Relaxed structures from a DFT study of a Ga dangling bond (backed by three N) near the interface of SiO2 on the polar faces of Al0.25Ga0.75N

They can include metastable forms and reference structures, such as a clean host or a free molecule. Learned potentials proposed many of the starting structures, and made any amorphous part.

A periodic cell (Al40Ga118H11N150O146Si66, charge +1), relaxed in HSE06:
531
Lattice="11.0371 11.4701 0 -11.9201 11.4701 0 0.8757 -0.6175 24.9292" pbc="T T T"
N -2.98 7.174 0.491
N -9.173 8.832 0.452
N 2.306 8.834 0.462
N -3.424 18.639 0.497
N -6.852 11.061 0.598
N 4.626 11.058 0.608
N -2.071 4.151 0.695
N 3.296 5.71 0.732
N 0.166 6.44 0.72
N -6.053 7.928 0.695
N 5.424 7.926 0.704
N -2.514 15.621 0.699
N 2.859 17.18 0.73
N -0.275 17.91 0.719
N -5.681 16.357 0.758
N 5.804 16.356 0.755
N -1.106 1.127 0.943
N 1.036 3.385 0.863
N -0.718 9.559 0.859
N -3.693 10.322 0.864
N 7.786 10.314 0.866
N -10.037 11.875 0.876
N 1.448 11.881 0.883
N -1.545 12.6 0.945
N -4.694 13.37 0.882
N 6.788 13.367 0.887
N 0.597 14.858 0.865
N -1.162 21.025 0.855
N -7.787 14.157 0.964
N 3.699 14.156 0.967
Ga -1.181 7.707 1.239
Ga -7.381 9.296 1.217
Ga 4.096 9.294 1.229
Ga -1.624 19.175 1.238
Ga -0.32 4.693 1.348
Ga -3.444 5.404 1.253
Ga 1.924 7.028 1.277
Ga -4.254 8.508 1.307
Ga 7.222 8.504 1.315
Al -10.422 10.055 1.281
Al 1.058 10.06 1.289
Ga -8.175 12.31 1.319
Ga 3.308 12.311 1.33
Ga -0.762 16.163 1.347
Ga -3.891 16.87 1.255
Ga 1.486 18.498 1.271
Ga -2.462 2.388 1.418
Ga 2.788 3.966 1.434
Al 5.019 6.167 1.385
Al 9.49 10.849 1.445
Al -1.987 10.851 1.444
Ga 6.355 11.548 1.366
Ga -5.127 11.551 1.36
Ga -2.906 13.857 1.415
Ga 2.353 15.435 1.43
Al 4.585 17.637 1.379
Al 0.594 1.645 1.467
Al 0.155 13.118 1.467
Ga -6.012 14.634 1.508
Ga 5.473 14.634 1.51
N -3.436 5.442 3.245
N -1.2 7.714 3.219
N -7.367 9.221 3.222
N 4.11 9.221 3.233
N 1.108 9.977 3.21
N -3.885 16.912 3.247
N -1.644 19.181 3.222
N 0.663 21.444 3.204
N 0.628 1.634 3.331
N -0.306 4.683 3.294
N 5.006 6.212 3.287
N 1.974 7.008 3.265
N -4.312 8.477 3.258
N 7.162 8.476 3.267
N -2.028 10.788 3.319
N 9.448 10.785 3.32
N 6.338 11.549 3.319
N -5.143 11.552 3.309
N -8.194 12.316 3.293
N 3.291 12.317 3.302
N 0.19 13.106 3.331
N -0.747 16.154 3.296
N 4.573 17.681 3.28
N 1.536 18.476 3.264
N 2.808 3.99 3.369
N -2.943 13.868 3.359
N 8.538 13.866 3.363
N -6.011 14.668 3.421
N 5.475 14.667 3.423
N 2.373 15.459 3.365
Ga 1.031 3.427 3.95
Ga -2.082 4.202 3.93
Al 3.261 5.742 3.912
Ga 0.168 6.474 3.878
Ga -2.96 7.214 3.893
Al -6.048 7.982 3.858
Al 5.425 7.981 3.869
Al 2.387 8.752 3.888
Ga -0.691 9.493 3.863
Ga -3.814 10.267 3.912
Ga 7.666 10.264 3.922
Ga -6.902 11.014 3.915
Ga 4.578 11.011 3.927
Ga -9.969 11.788 3.878
Ga 1.513 11.79 3.883
Ga -1.591 12.587 3.931
Ga 9.886 12.583 3.936
Ga -7.8 14.117 3.947
Ga 0.596 14.898 3.942
Ga -2.529 15.672 3.921
Al -5.602 16.438 3.92
Al 5.888 16.438 3.919
Al 2.831 17.209 3.903
Ga -0.271 17.945 3.873
Ga -3.407 18.683 3.893
Al 1.949 20.225 3.878
Ga -1.134 20.962 3.859
Ga -4.709 13.336 3.968
Ga 6.775 13.334 3.976
Ga 3.688 14.117 3.95
N 3.231 5.746 5.817
N -2.948 7.235 5.848
N -6.053 8.018 5.771
N 5.417 8.017 5.784
N 2.406 8.73 5.818
N -0.698 9.503 5.815
N -9.983 11.794 5.828
N 1.501 11.802 5.833
N -5.599 16.433 5.818
N 5.897 16.43 5.816
N 2.807 17.21 5.807
N 1.97 20.207 5.809
N -1.143 20.968 5.813
N 0.995 3.428 5.882
N -2.032 4.199 5.879
N 0.188 6.44 5.854
N -3.85 10.301 5.872
N 7.632 10.294 5.887
N -6.877 11.002 5.881
N 4.603 10.997 5.896
N -1.595 12.576 5.871
N 9.881 12.562 5.876
N -4.728 13.301 5.905
N 6.757 13.296 5.915
N -7.811 14.106 5.888
N 3.68 14.108 5.893
N 0.562 14.902 5.874
N -2.482 15.674 5.87
N -0.247 17.911 5.861
N -3.398 18.703 5.852
Al 1.927 6.973 6.424
Al -7.323 9.248 6.434
Ga -2.042 10.771 6.441
Ga -2.939 13.856 6.449
Ga 2.345 15.415 6.447
Al -0.736 16.143 6.429
Al 1.511 18.446 6.394
Ga -1.621 19.205 6.443
Ga 0.618 1.608 6.476
Ga 2.778 3.948 6.453
Al -0.291 4.684 6.454
Ga -3.388 5.452 6.514
Ga 5.006 6.239 6.496
Ga -1.17 7.733 6.456
Ga -4.293 8.499 6.486
Ga 7.173 8.495 6.496
Al 4.144 9.243 6.452
Ga 1.06 10.022 6.455
Ga 9.439 10.762 6.46
Al -5.151 11.547 6.474
Al 6.331 11.543 6.487
Ga -8.223 12.297 6.474
Ga 3.263 12.3 6.48
Ga 0.181 13.085 6.472
Ga 8.549 13.852 6.462
Ga -6.03 14.644 6.477
Ga 5.463 14.646 6.487
Ga -3.847 16.919 6.504
Ga 4.589 17.709 6.482
Ga 0.612 21.489 6.45
N -0.291 4.652 8.339
N 1.927 6.954 8.33
N -7.281 9.225 8.348
N -0.741 16.106 8.317
N 1.535 18.425 8.297
N 0.649 1.555 8.422
N 2.805 3.906 8.389
N -1.196 7.76 8.405
N 4.18 9.217 8.369
N 1.07 10.086 8.426
N 9.457 10.726 8.412
N -2.034 10.76 8.381
N -5.157 11.567 8.373
N 6.33 11.554 8.386
N -8.257 12.331 8.432
N 3.236 12.342 8.44
N 0.213 13.048 8.427
N -2.947 13.846 8.374
N 8.549 13.827 8.385
N -6.068 14.68 8.432
N 5.431 14.682 8.446
N 2.369 15.371 8.391
N -1.646 19.213 8.407
N 0.611 21.538 8.432
N -3.428 5.428 8.469
N -6.389 6.235 8.477
N 5.051 6.236 8.491
N -4.33 8.473 8.453
N 7.136 8.459 8.47
N -3.901 16.894 8.465
Ga -0.281 17.908 8.806
Ga 0.117 6.448 8.938
Ga 2.383 8.75 8.919
Al -7.816 14.126 8.929
Al 3.683 14.131 8.94
Ga 1.964 20.237 8.881
Ga 1.031 3.371 9.034
Ga -2.053 4.144 9.016
Ga 3.268 5.671 9.025
Ga -3.816 10.274 8.989
Ga 7.666 10.259 9.009
Ga -6.912 11.033 9.012
Ga 4.567 11.024 9.018
Al 1.516 11.831 9.043
Ga 9.876 12.54 8.986
Ga -1.611 12.564 8.958
Ga -4.724 13.369 9.006
Ga 6.775 13.36 9.018
Ga 0.591 14.856 9.04
Ga -2.517 15.624 8.995
Ga 2.88 17.128 8.99
Ga -2.956 7.228 9.099
Al -6.036 7.998 9.131
Ga -0.7 9.525 9.066
Al -9.971 11.815 9.053
Al -5.628 16.402 9.117
Al 5.898 16.406 9.129
Ga -3.421 18.679 9.084
Ga -1.136 20.96 9.095
Al 5.419 7.991 9.151
N -0.182 17.925 10.706
N -7.856 14.165 10.766
N 3.642 14.183 10.783
N 1.952 20.16 10.814
N -2.038 4.072 10.928
N 0.15 6.47 10.864
N 2.359 8.681 10.863
N -3.78 10.291 10.909
N 7.709 10.252 10.926
N 9.869 12.515 10.892
N -1.626 12.591 10.862
N -2.504 15.586 10.925
N 0.986 3.28 10.98
N 3.189 5.709 11.008
N -2.939 7.231 11.04
N -6.946 11.012 11.006
N 4.534 11.009 11.007
N -9.947 11.809 11.004
N 1.538 11.863 11.001
N -4.683 13.382 10.955
N 6.821 13.356 10.966
N 0.524 14.815 11.03
N 2.815 17.173 10.978
Al 1.517 18.419 11.033
N -6.114 8.072 11.123
N 5.35 8.063 11.15
N -0.654 9.574 11.07
N -5.659 16.378 11.074
N 5.89 16.384 11.091
N -3.386 18.655 11.059
Al 1.867 6.943 11.173
N -1.086 20.896 11.238
Ga -0.754 16.204 11.44
Ga -0.279 4.649 11.524
Ga 1.17 10.046 11.548
Ga -2.043 10.831 11.511
Ga -5.126 11.576 11.507
Ga 6.359 11.558 11.507
Ga -8.137 12.443 11.487
Ga 3.358 12.448 11.474
Al -2.918 13.832 11.519
Al 8.59 13.801 11.542
Al 0.55 1.51 11.563
Ga 2.738 3.873 11.642
Al -7.511 9.318 11.621
Ga -10.272 10.003 11.627
Ga 9.44 10.768 11.598
Al 0.089 13.012 11.561
Ga -6.132 14.525 11.569
Ga 5.395 14.536 11.572
Ga 2.329 15.368 11.641
Ga -3.848 16.822 11.649
Ga -1.551 18.988 11.558
Ga -3.302 5.389 11.655
Ga -1.147 7.724 11.737
Ga -4.244 8.539 11.679
Ga 7.218 8.522 11.694
Al 3.945 9.327 11.67
Ga 4.941 6.205 11.803
Ga 4.568 17.683 11.783
O -1.114 17.456 12.899
O -6.886 13.462 13.038
O 4.676 13.478 13.035
O -8.862 9.704 13.091
O 2.742 9.74 13.122
O 0.245 0.949 13.19
H 2.812 3.775 13.164
O -0.25 12.431 13.169
O -2.653 13.625 13.208
O 8.871 13.584 13.236
H 2.339 15.315 13.171
O -0.092 5.103 13.263
H -0.93 7.843 13.254
O 6.489 11.331 13.271
O -5.003 11.409 13.276
O -2.773 5.269 13.371
O -3.948 8.94 13.441
O -3.525 16.635 13.423
O 7.604 8.887 13.455
O 4.94 6.087 13.632
O 4.56 17.581 13.613
O 9.098 11.029 13.712
O -2.43 11.08 13.786
Si -1.669 12.593 13.938
Si -4.007 10.426 14.042
Si 7.52 10.386 14.034
Si 9.862 12.552 13.956
Si -2.114 16.954 14.102
Si -1.393 5.22 14.191
Si -6.776 13.771 14.646
Si 4.815 13.753 14.643
O 3.215 7.69 14.675
Si -8.529 9.314 14.69
Si 3.03 9.282 14.706
O 2.868 19.225 14.674
O 5.997 14.878 14.793
O -5.679 14.984 14.763
O -7.207 10.189 14.898
O -1.457 15.701 14.855
Si 4.088 6.352 14.974
O 4.441 9.993 14.972
Si 3.738 17.882 14.963
O -2.125 18.228 15.1
O -1.354 3.98 15.223
O 2.964 5.201 15.211
O -1.354 6.529 15.178
O -8.258 14.148 15.171
O 3.356 14.228 15.15
O 2.602 16.743 15.222
O -1.326 13.112 15.427
O -0.873 1.446 15.496
O -4.637 10.46 15.544
O 5.185 12.471 15.537
O 6.965 10.489 15.554
O -6.277 12.552 15.568
O 0.789 14.748 15.599
O 1.116 3.227 15.704
Si 2.643 3.743 15.835
O -9.687 9.544 15.796
O 1.913 9.604 15.829
Si -6.156 10.969 15.847
Si -0.801 14.602 15.843
Si 2.31 15.261 15.806
O -3.695 5.587 15.907
Si 5.417 10.915 15.87
O -4.337 17.189 15.89
Si -0.445 2.941 16.026
Si -4.899 15.641 16.024
Si 6.703 15.552 16.095
O -6.397 6.619 16.328
Si -2.502 6.669 16.287
Si -3.178 18.281 16.312
O 4.97 6.555 16.36
O -2.806 8.27 16.489
O -3.74 14.651 16.548
O 8.481 8.39 16.614
O -0.532 9.674 16.623
O -1.075 21.129 16.666
O 7.686 14.483 16.802
O 5.486 15.772 17.144
Si 0.986 9.426 17.164
O -6.012 15.745 17.197
Si 0.461 20.872 17.166
Si -1.986 9.411 17.309
O -6.639 10.608 17.337
O 2.931 3.831 17.4
Si 9.406 9.471 17.411
O 4.981 10.603 17.382
O -1.308 14.803 17.377
O 2.529 15.305 17.38
O -2.859 10.761 17.525
O -0.87 3.052 17.594
Si 5.534 5.771 17.7
O 8.595 10.842 17.707
Si 5.159 17.268 17.662
O -2.549 17.723 17.69
O -1.999 6.208 17.755
O 1.09 7.968 17.91
Si -2.837 14.553 17.904
O 0.592 19.416 17.908
Si -2.412 2.995 18.131
O -10.1 10.547 18.227
O 1.432 10.567 18.245
O -4.554 6.314 18.485
O 6.865 6.308 18.517
O -2.985 13.124 18.617
Si 2.697 16.111 18.747
O 3.949 17.142 18.715
Si 3.078 4.63 18.775
O 4.344 5.645 18.768
O -1.604 8.975 18.824
Si -3.424 11.588 18.82
Si -3.047 5.823 18.929
Si 4.953 11.043 18.935
Si -6.533 11.06 18.887
Si -3.532 17.28 18.905
O -2.089 20.43 18.887
O 1.782 5.57 19.01
O 8.435 13.123 18.986
O -3.363 15.666 18.971
O 1.392 17.038 18.985
O -2.889 4.217 19.093
O -4.998 11.492 19.06
Si 8.027 11.576 19.059
O -7.429 12.395 19.12
O 4.041 12.377 19.105
Si 1.369 7.111 19.286
O 6.458 11.457 19.272
Si 0.938 18.562 19.273
O 3.35 3.443 19.822
O 4.46 9.749 19.799
O -6.986 9.773 19.789
Si -10.241 11.106 19.759
Si 1.256 11.122 19.772
O 2.967 14.922 19.795
O 2.092 1.184 19.951
O 2.609 7.84 20.015
O 1.669 12.672 19.975
O 2.176 19.327 19.97
Si -8.35 13.338 20.082
Si 3.154 13.345 20.075
Si -1.543 9.914 20.151
Si 9.944 9.865 20.235
O -2.794 10.921 20.156
O -0.27 10.891 20.203
O 11.202 10.864 20.228
O -2.589 6.556 20.283
O 0.077 6.997 20.276
O 8.67 10.832 20.347
O -3.008 17.961 20.264
O -0.342 18.389 20.274
Si -8.181 9.133 20.695
Si 3.278 9.126 20.724
O -9.303 10.29 20.784
O 2.162 10.29 20.815
Si -1.322 7.204 21.053
Si -1.741 18.599 21.053
O -1.528 8.795 21.301
O -1.895 20.185 21.343
O -7.594 13.368 21.506
O 3.918 13.375 21.493
O -6.119 11.233 22.097
O 5.351 11.223 22.114
O -7.836 8.661 22.218
O 3.646 8.669 22.245
O -1.386 6.515 22.55
Si -6.68 12.64 22.598
Si 4.807 12.641 22.601
O -1.838 17.926 22.554
O 5.365 4.217 23.231
O -5.346 8.644 23.181
O 6.15 8.639 23.187
O 4.928 15.683 23.233
O -0.008 4.308 23.295
O 1.575 7.314 23.263
O -0.441 15.761 23.303
O 1.138 18.773 23.25
O -1.258 1.928 23.39
O -2.689 4.116 23.399
O 2.764 4.701 23.359
O -4.08 6.261 23.402
O 7.397 6.256 23.411
O -5.494 13.424 23.38
O -1.704 13.391 23.395
O 5.997 13.421 23.383
O -3.135 15.574 23.405
O 2.327 16.165 23.359
O 1.552 0.866 23.522
Ga -5.451 10.385 23.532
Ga 6.023 10.377 23.545
O 1.112 12.342 23.529
Si 2.28 19.843 23.543
O 4.674 6.622 23.566
O -2.766 8.335 23.597
O 8.734 8.325 23.593
Si 2.718 8.379 23.563
O 10.338 10.345 23.649
O -3.707 10.91 23.59
O 7.767 10.904 23.602
O 4.233 18.09 23.557
Ga 1.206 5.576 23.692
Si -2.524 6.75 23.68
O -9.449 9.856 23.68
O 2.028 9.863 23.696
O -1.134 10.342 23.657
O -7.789 12.123 23.741
O 3.686 12.142 23.74
Ga -4.9 15.193 23.734
Ga 6.586 15.193 23.731
Ga 0.768 17.037 23.692
Si -2.966 18.209 23.685
Si -1.261 3.47 23.806
Si -5.327 7.24 23.848
Si -1.704 14.933 23.811
Ga -0.196 0.591 23.89
Si 4.212 5.082 23.859
Si 6.151 7.236 23.857
Ga -0.633 12.059 23.893
Si 3.774 16.55 23.857
Si -2.61 9.857 24.025
Si 8.868 9.85 24.026
Si -9.195 11.407 24.047
Si 2.288 11.416 24.053
H 1.939 2.746 24.769
H 0.104 9.042 24.769
H -3.854 12.722 24.787
H 7.626 12.717 24.792
H 1.499 14.218 24.77
H -0.343 20.508 24.765
H -6.815 13.575 24.88
H 4.672 13.569 24.883
